Relaxed structures: Zn3Ga2Se6

One point defect at a time was put into Zn3Ga2Se6: Zn vacancy; Ga vacancy (site 1 of 2); Ga vacancy (site 2 of 2). The perfect cell has 44 atoms. Its lattice was held, and the atoms relaxed.

Zn3Ga2Se6 (R3), relaxed in r2SCAN+D4:
{"group": "R3", "cell": {"a": 6.827, "c": 19.262}, "sites": [["Ga", "3a", 0, 0, 0.1648], ["Ga", "3a", 0, 0, 0.5006], ["Se", "3a", 0, 0, 0.2911], ["Se", "3a", 0, 0, 0.6271], ["Se", "3a", 0, 0, 0.9469], ["Se", "9b", 0.0076, 0.34, 0.4606], ["Zn", "9b", 0.0056, 0.3147, 0.0003]]}

A neutral Zn vacancy in Zn3Ga2Se6 (R3), 44-atom cell, relaxed in r2SCAN:
43
Lattice="6.8666 3.9644 -6.4527 0 -7.9288 -6.4527 -6.8666 3.9644 -6.4527" pbc="T T T"
Se 0.017 -0.049 -18.368
Se -1.135 -1.963 -15.35
Se 2.066 -0.12 -15.405
Se -1.155 1.974 -15.36
Zn 2.473 0.098 -12.994
Zn -0.997 6.017 -12.971
Zn -4.704 -3.932 -12.917
Zn 2.193 -3.922 -12.878
Zn -1.046 -2.103 -12.894
Zn -1.272 2.015 -12.904
Zn -4.528 0.101 -12.822
Se -3.392 -1.998 -12.074
Se 3.479 -1.95 -12.068
Se 0.1 3.922 -12.09
Se 0.066 0.026 -12.032
Se -3.395 1.979 -11.879
Se 0.056 -3.893 -11.819
Ga -3.689 -2.05 -9.68
Ga -3.442 5.932 -9.676
Ga 3.42 5.913 -9.686
Ga 3.407 -2.025 -9.619
Ga -0.062 0.07 -9.556
Ga 0.018 3.965 -9.635
Se -4.677 0.052 -9.019
Se 5.64 1.996 -8.961
Se -1.167 -5.916 -8.893
Se 2.258 -4 -8.865
Se -4.578 3.937 -8.91
Se 2.321 3.886 -8.914
Se 2.227 -0.038 -8.848
Se -1.209 2.032 -8.813
Se -1.607 -2.013 -8.409
Zn -4.478 -0.056 -6.591
Zn -1.008 -6.059 -6.417
Se -2.856 -1.89 -6.298
Zn 2.307 -0.116 -6.335
Zn -0.926 2.081 -6.317
Se -0.019 -3.937 -5.73
Se -3.387 1.99 -5.677
Se 3.491 1.991 -5.668
Se -0.004 -0.042 -5.638
Ga -0.092 -3.95 -3.351
Ga -0.016 0.028 -3.254

A neutral Zn vacancy in Zn3Ga2Se6 (R3), 44-atom cell, relaxed in PBEsol:
43
Lattice="6.8067 3.9299 -6.4024 0 -7.8597 -6.4024 -6.8067 3.9299 -6.4024" pbc="T T T"
Se 0.02 -0.042 -18.185
Se 1.998 -0.113 -15.285
Se -1.093 -1.901 -15.24
Se -1.117 1.906 -15.248
Zn 2.445 0.115 -12.889
Zn -0.983 5.969 -12.865
Zn -4.667 -3.903 -12.825
Zn 2.17 -3.884 -12.773
Zn -1.019 -2.083 -12.8
Zn -1.261 1.985 -12.807
Zn -4.489 0.109 -12.727
Se -3.359 -1.977 -12.007
Se 3.455 -1.927 -11.986
Se 0.103 3.884 -12.011
Se 0.069 0.025 -11.932
Se 0.054 -3.862 -11.685
Se -3.363 1.964 -11.748
Ga 6.712 0.014 -9.72
Ga -3.663 -2.027 -9.613
Ga 0.02 3.924 -9.555
Ga -3.412 5.876 -9.585
Ga 3.387 5.864 -9.596
Ga 3.374 -2.003 -9.537
Ga -0.095 0.033 -9.444
Se -4.606 0.099 -8.962
Se 5.539 1.98 -8.889
Se -4.517 3.848 -8.853
Se -1.126 -5.82 -8.833
Se 2.185 -3.965 -8.799
Se 2.224 0.007 -8.783
Se 2.324 3.811 -8.839
Se -1.254 2.018 -8.744
Se -1.563 -2.031 -8.354
Zn -4.429 -0.065 -6.546
Zn -0.99 -6.002 -6.373
Zn 2.291 -0.115 -6.296
Zn -0.915 2.064 -6.275
Se -2.801 -1.874 -6.239
Se -0.037 -3.868 -5.702
Se -0.023 -0.074 -5.624
Se -3.355 1.974 -5.635
Se 3.462 1.974 -5.625
Ga -0.02 0.023 -3.235

A neutral Zn vacancy in Zn3Ga2Se6 (R3), 44-atom cell, relaxed in r2SCAN+D4:
43
Lattice="6.8265 3.9413 -6.4208 0 -7.8826 -6.4208 -6.8265 3.9413 -6.4208" pbc="T T T"
Se 0.016 -0.048 -18.264
Se -1.12 -1.936 -15.279
Se 2.039 -0.115 -15.324
Se -1.137 1.94 -15.289
Zn -4.678 -3.911 -12.856
Zn 2.454 0.107 -12.92
Zn -0.993 5.983 -12.91
Zn 2.177 -3.9 -12.816
Zn -1.033 -2.085 -12.834
Zn -4.501 0.106 -12.761
Zn -1.262 1.995 -12.844
Se -3.37 -1.985 -12.02
Se 3.46 -1.938 -12.013
Se 0.067 0.026 -11.963
Se 0.101 3.897 -12.035
Se -3.372 1.97 -11.808
Se 0.054 -3.868 -11.743
Ga -3.668 -2.034 -9.634
Ga 3.387 -2.012 -9.572
Ga 0.014 3.938 -9.588
Ga -3.425 5.896 -9.623
Ga 3.398 5.88 -9.631
Ga -0.078 0.05 -9.489
Se -4.638 0.07 -8.976
Se -1.149 -5.867 -8.854
Se 5.582 1.983 -8.922
Se 2.314 3.845 -8.874
Se -4.545 3.893 -8.87
Se 2.223 -3.975 -8.822
Se 2.223 -0.017 -8.814
Se -1.225 2.019 -8.769
Se -1.579 -2.015 -8.372
Zn -4.447 -0.057 -6.557
Zn -0.998 -6.02 -6.389
Se -2.826 -1.879 -6.257
Zn 2.3 -0.114 -6.315
Zn -0.922 2.072 -6.287
Se -0.023 -3.902 -5.705
Se -0.006 -0.051 -5.622
Se -3.367 1.981 -5.645
Se 3.471 1.981 -5.639
Ga -0.093 -3.928 -3.332
Ga -0.018 0.022 -3.243

A neutral Ga vacancy (site 1 of 2) in Zn3Ga2Se6 (R3), 44-atom cell, spin-polarized, relaxed in r2SCAN:
{"group": "R3", "cell": {"a": 13.733, "c": 19.358}, "sites": [["Ga", "3a", 0, 0, 0.5004], ["Ga", "9b", 0.1661, 0.3337, 0.4976], ["Ga", "9b", 0.1664, 0.8287, 0.8322], ["Se", "3a", 0, 0, 0.2857], ["Se", "3a", 0, 0, 0.6271], ["Se", "3a", 0, 0, 0.9565], ["Se", "9b", 0.0001, 0.8413, 0.1279], ["Se", "9b", 0.0003, 0.4993, 0.2906], ["Se", "9b", 0.0008, 0.8367, 0.7945], ["Se", "9b", 0.0014, 0.3361, 0.7928], ["Se", "9b", 0.0017, 0.5029, 0.9488], ["Se", "9b", 0.1664, 0.6692, 0.1273], ["Se", "9b", 0.1668, 0.8317, 0.9593], ["Zn", "9b", 0.0107, 0.3341, 0.332], ["Zn", "9b", 0.0116, 0.8454, 0.333], ["Zn", "9b", 0.1636, 0.6751, 0.3336], ["Zn", "9b", 0.1636, 0.1627, 0.003]]}

A neutral Ga vacancy (site 1 of 2) in Zn3Ga2Se6 (R3), 44-atom cell, spin-polarized, relaxed in PBEsol:
{"group": "R3", "cell": {"a": 13.613, "c": 19.207}, "sites": [["Ga", "3a", 0, 0, 0.4999], ["Ga", "9b", 0.1669, 0.8329, 0.4976], ["Ga", "9b", 0.1691, 0.8267, 0.8315], ["Se", "3a", 0, 0, 0.284], ["Se", "3a", 0, 0, 0.6276], ["Se", "3a", 0, 0, 0.9492], ["Se", "9b", 0.001, 0.8511, 0.1286], ["Se", "9b", 0.0027, 0.5034, 0.9467], ["Se", "9b", 0.0032, 0.839, 0.7944], ["Se", "9b", 0.0064, 0.3336, 0.1268], ["Se", "9b", 0.1663, 0.8313, 0.9598], ["Se", "9b", 0.1663, 0.3341, 0.6251], ["Se", "9b", 0.1667, 0.6742, 0.128], ["Zn", "9b", 0, 0.3442, 0.9993], ["Zn", "9b", 0.0113, 0.8448, 0.334], ["Zn", "9b", 0.1593, 0.1587, 0.0034], ["Zn", "9b", 0.163, 0.6755, 0.3338]]}

A neutral Ga vacancy (site 1 of 2) in Zn3Ga2Se6 (R3), 44-atom cell, spin-polarized, relaxed in r2SCAN+D4:
{"group": "R3", "cell": {"a": 13.653, "c": 19.262}, "sites": [["Ga", "3a", 0, 0, 0.5003], ["Ga", "9b", 0.1666, 0.3338, 0.4977], ["Ga", "9b", 0.1678, 0.8278, 0.8319], ["Se", "3a", 0, 0, 0.2852], ["Se", "3a", 0, 0, 0.6272], ["Se", "3a", 0, 0, 0.9529], ["Se", "9b", 0.0007, 0.3374, 0.793], ["Se", "9b", 0.0013, 0.8454, 0.1281], ["Se", "9b", 0.0021, 0.8374, 0.7945], ["Se", "9b", 0.0022, 0.5033, 0.948], ["Se", "9b", 0.166, 0.3336, 0.6243], ["Se", "9b", 0.1665, 0.6712, 0.1278], ["Se", "9b", 0.1667, 0.8315, 0.9593], ["Zn", "9b", 0.0107, 0.3337, 0.3322], ["Zn", "9b", 0.0113, 0.8451, 0.3336], ["Zn", "9b", 0.1614, 0.161, 0.003], ["Zn", "9b", 0.1634, 0.6751, 0.3337]]}

A neutral Ga vacancy (site 2 of 2) in Zn3Ga2Se6 (R3), 44-atom cell, spin-polarized, relaxed in r2SCAN:
{"group": "R3", "cell": {"a": 13.733, "c": 19.358}, "sites": [["Ga", "3a", 0, 0, 0.1654], ["Ga", "9b", 0.0008, 0.5001, 0.5001], ["Ga", "9b", 0.0078, 0.5062, 0.1633], ["Se", "3a", 0, 0, 0.2915], ["Se", "3a", 0, 0, 0.6254], ["Se", "3a", 0, 0, 0.9482], ["Se", "9b", 0.0019, 0.8324, 0.1267], ["Se", "9b", 0.0021, 0.3334, 0.1262], ["Se", "9b", 0.0021, 0.5021, 0.2904], ["Se", "9b", 0.1556, 0.154, 0.4612], ["Se", "9b", 0.1647, 0.8307, 0.2824], ["Se", "9b", 0.1658, 0.3334, 0.96], ["Se", "9b", 0.1672, 0.1653, 0.7947], ["Zn", "9b", 0.0104, 0.834, 0.3369], ["Zn", "9b", 0.0131, 0.3384, 0.3321], ["Zn", "9b", 0.1596, 0.1557, 0.9994], ["Zn", "9b", 0.1699, 0.161, 0.6669]]}

A neutral Ga vacancy (site 2 of 2) in Zn3Ga2Se6 (R3), 44-atom cell, spin-polarized, relaxed in PBEsol:
{"group": "R3", "cell": {"a": 13.613, "c": 19.207}, "sites": [["Ga", "3a", 0, 0, 0.165], ["Ga", "9b", 0.001, 0.5005, 0.4992], ["Ga", "9b", 0.0091, 0.507, 0.1631], ["Se", "3a", 0, 0, 0.2922], ["Se", "3a", 0, 0, 0.6205], ["Se", "3a", 0, 0, 0.946], ["Se", "9b", 0, 0.3395, 0.7933], ["Se", "9b", 0.0022, 0.5024, 0.2913], ["Se", "9b", 0.0068, 0.8326, 0.1272], ["Se", "9b", 0.1531, 0.15, 0.4622], ["Se", "9b", 0.1639, 0.1609, 0.7948], ["Se", "9b", 0.1643, 0.8302, 0.2806], ["Se", "9b", 0.1659, 0.3337, 0.9602], ["Zn", "9b", 0.0103, 0.8335, 0.3381], ["Zn", "9b", 0.0136, 0.3383, 0.3325], ["Zn", "9b", 0.1586, 0.1554, 0.9999], ["Zn", "9b", 0.1688, 0.1596, 0.6671]]}

A neutral Ga vacancy (site 2 of 2) in Zn3Ga2Se6 (R3), 44-atom cell, spin-polarized, relaxed in r2SCAN+D4:
{"group": "R3", "cell": {"a": 13.653, "c": 19.262}, "sites": [["Ga", "3a", 0, 0, 0.1654], ["Ga", "9b", 0.001, 0.5002, 0.4998], ["Ga", "9b", 0.0084, 0.5066, 0.1635], ["Se", "3a", 0, 0, 0.2917], ["Se", "3a", 0, 0, 0.6231], ["Se", "3a", 0, 0, 0.9475], ["Se", "9b", 0.0023, 0.5024, 0.2908], ["Se", "9b", 0.0036, 0.8324, 0.1269], ["Se", "9b", 0.0038, 0.3336, 0.1264], ["Se", "9b", 0.156, 0.1529, 0.4616], ["Se", "9b", 0.1645, 0.8304, 0.2817], ["Se", "9b", 0.1657, 0.3334, 0.9599], ["Se", "9b", 0.166, 0.1636, 0.7949], ["Zn", "9b", 0.0101, 0.8336, 0.3372], ["Zn", "9b", 0.0132, 0.3382, 0.3323], ["Zn", "9b", 0.1594, 0.1558, 0.9996], ["Zn", "9b", 0.169, 0.1598, 0.667]]}
